Relaxed structures: BaHf0.25Ti0.75O3/Ba0.5Pb0.5Zr0.75Ge0.25O3 on BaHf0.25Ti0.75O3(001)

Each layer is strained to the substrate's lattice, and an alloy is one ordered cell. In a superlattice, the layers' middles were held while the interfaces relaxed.

Bulk Ba0.5Pb0.5Zr0.75Ge0.25O3, strained in its (001) plane, started from a⁻a⁻c⁻ tilts (Ba0.5Pb0.5Zr0.75Ge0.25O3), relaxed in r2SCAN:
{"group": "P-1", "cell": {"a": 5.713, "b": 5.713, "c": 8.339, "alpha": 90.08, "beta": 90.29, "gamma": 90.0}, "sites": [["Ba", "2i", 0.496, 0.0021, 0.7408], ["Ge", "1h", 0.5, 0.5, 0.5], ["O", "2i", 0.0069, 0.0101, 0.2521], ["O", "2i", 0.1998, 0.3015, 0.9966], ["O", "2i", 0.2571, 0.7332, 0.5016], ["O", "2i", 0.2655, 0.2584, 0.5033], ["O", "2i", 0.3007, 0.7993, 0.9996], ["O", "2i", 0.4785, 0.4973, 0.2628], ["Pb", "2i", 0.0303, 0.4899, 0.2598], ["Zr", "1a", 0, 0, 0], ["Zr", "1b", 0, 0, 0.5], ["Zr", "1e", 0.5, 0.5, 0]]}

A superlattice of the two layers (18 Ba, 3 Ge, 3 Hf, 72 O, 6 Pb, 10 Ti and 8 Zr atoms), relaxed in r2SCAN:
120
Lattice="5.713 0 0 0 5.713 0 -0.12 -0.0356 49.2009" pbc="T T T"
O 1.457 1.47 0.034
O 4.198 1.46 0.019
O 1.437 4.219 0.039
O 4.19 4.259 0.007
Zr 0.009 0.005 0.055
Ba 2.882 0.007 2.1
O 0.015 5.662 2.103
Pb 0.335 2.923 2.174
O 2.705 2.859 2.196
Zr 5.679 0.044 4.173
O 1.481 1.48 4.182
O 4.199 1.497 4.153
Ge 2.856 2.867 4.151
O 1.442 4.188 4.158
O 4.181 4.232 4.163
O 2.942 2.869 6.145
Ba 2.794 0.011 6.169
Pb 5.508 2.973 6.163
O 5.648 5.596 6.236
O 3.951 1.134 8.343
O 1.099 1.709 8.309
Zr 2.813 2.843 8.339
O 1.674 4.553 8.336
Zr 5.669 5.7 8.339
O 4.527 3.978 8.37
O -0.014 0.042 10.441
Pb 0.118 2.785 10.506
O 2.677 2.823 10.531
Ba 2.825 5.685 10.501
O 1.451 1.457 12.538
O 4.179 1.505 12.496
Ge 2.791 2.837 12.509
O 1.404 4.169 12.522
O 4.131 4.217 12.48
Zr 5.648 5.693 12.509
O 2.905 2.85 14.487
Pb 5.464 2.889 14.512
Ba 2.758 5.702 14.518
O 5.596 5.632 14.577
O 3.911 1.125 16.68
O 1.053 1.696 16.655
Zr 2.769 2.828 16.685
O 4.478 3.971 16.709
O 1.632 4.545 16.683
Zr 5.627 5.676 16.674
O 5.644 0.092 18.784
Pb 0.066 2.676 18.847
Ba 2.791 5.662 18.845
O 2.652 2.804 18.874
O 4.097 4.195 20.84
Zr 5.621 5.617 20.845
O 1.402 1.448 20.852
O 4.139 1.491 20.868
Ge 2.733 2.806 20.856
O 1.39 4.176 20.867
Pb 5.282 2.718 22.847
O 2.867 2.814 22.843
O 5.584 0.036 22.904
Ba 2.711 5.663 22.904
O 4.161 1.453 24.939
Hf 5.577 5.658 24.946
O 1.394 1.422 24.966
Ti 2.679 2.812 24.963
O 1.383 4.221 24.954
O 4.139 4.219 24.951
O 2.753 2.821 26.973
Ba 5.552 2.816 26.982
Ba 2.713 5.675 26.999
O 5.631 5.682 27.046
O 1.375 1.43 28.994
O 4.223 1.364 28.991
Ti 2.605 2.819 28.997
O 1.375 4.215 28.992
O 4.226 4.279 28.991
Ti 5.458 5.675 28.986
O 2.756 2.821 30.996
Ba 5.566 2.82 30.983
Ba 2.712 5.677 30.985
O 5.623 5.678 30.954
O 1.349 1.433 33.036
O 4.124 1.433 33.036
Ti 2.737 2.821 33.036
O 1.349 4.208 33.036
O 4.124 4.208 33.036
Hf 5.593 5.677 33.036
O 2.737 2.821 35.085
Ba 5.593 2.821 35.099
Ba 2.737 5.677 35.099
O 5.593 5.677 35.123
O 1.308 1.393 37.077
O 4.165 1.393 37.077
Ti 2.737 2.821 37.077
O 1.309 4.249 37.077
O 4.165 4.249 37.077
Ti 5.593 5.677 37.077
O 5.593 5.677 39.032
O 2.737 2.821 39.07
Ba 5.593 2.821 39.056
Ba 2.737 5.677 39.056
O 1.352 1.436 41.116
O 4.12 1.436 41.116
Ti 2.736 2.812 41.098
O 1.349 4.208 41.12
O 4.123 4.208 41.119
Hf 5.592 5.67 41.129
O 5.591 -0.004 43.202
O 2.736 2.836 43.179
Ba 5.593 2.793 43.18
Ba 2.735 5.644 43.177
Ti 2.738 2.69 45.134
O 1.344 1.461 45.171
O 4.125 1.459 45.173
O 1.278 4.305 45.171
O 4.19 4.304 45.171
Ti 5.591 5.537 45.189
O 5.59 -0.004 47.11
Ba -0.108 2.794 47.195
O 2.732 2.835 47.215
Ba 2.732 5.652 47.175
Ti 2.782 2.819 49.164
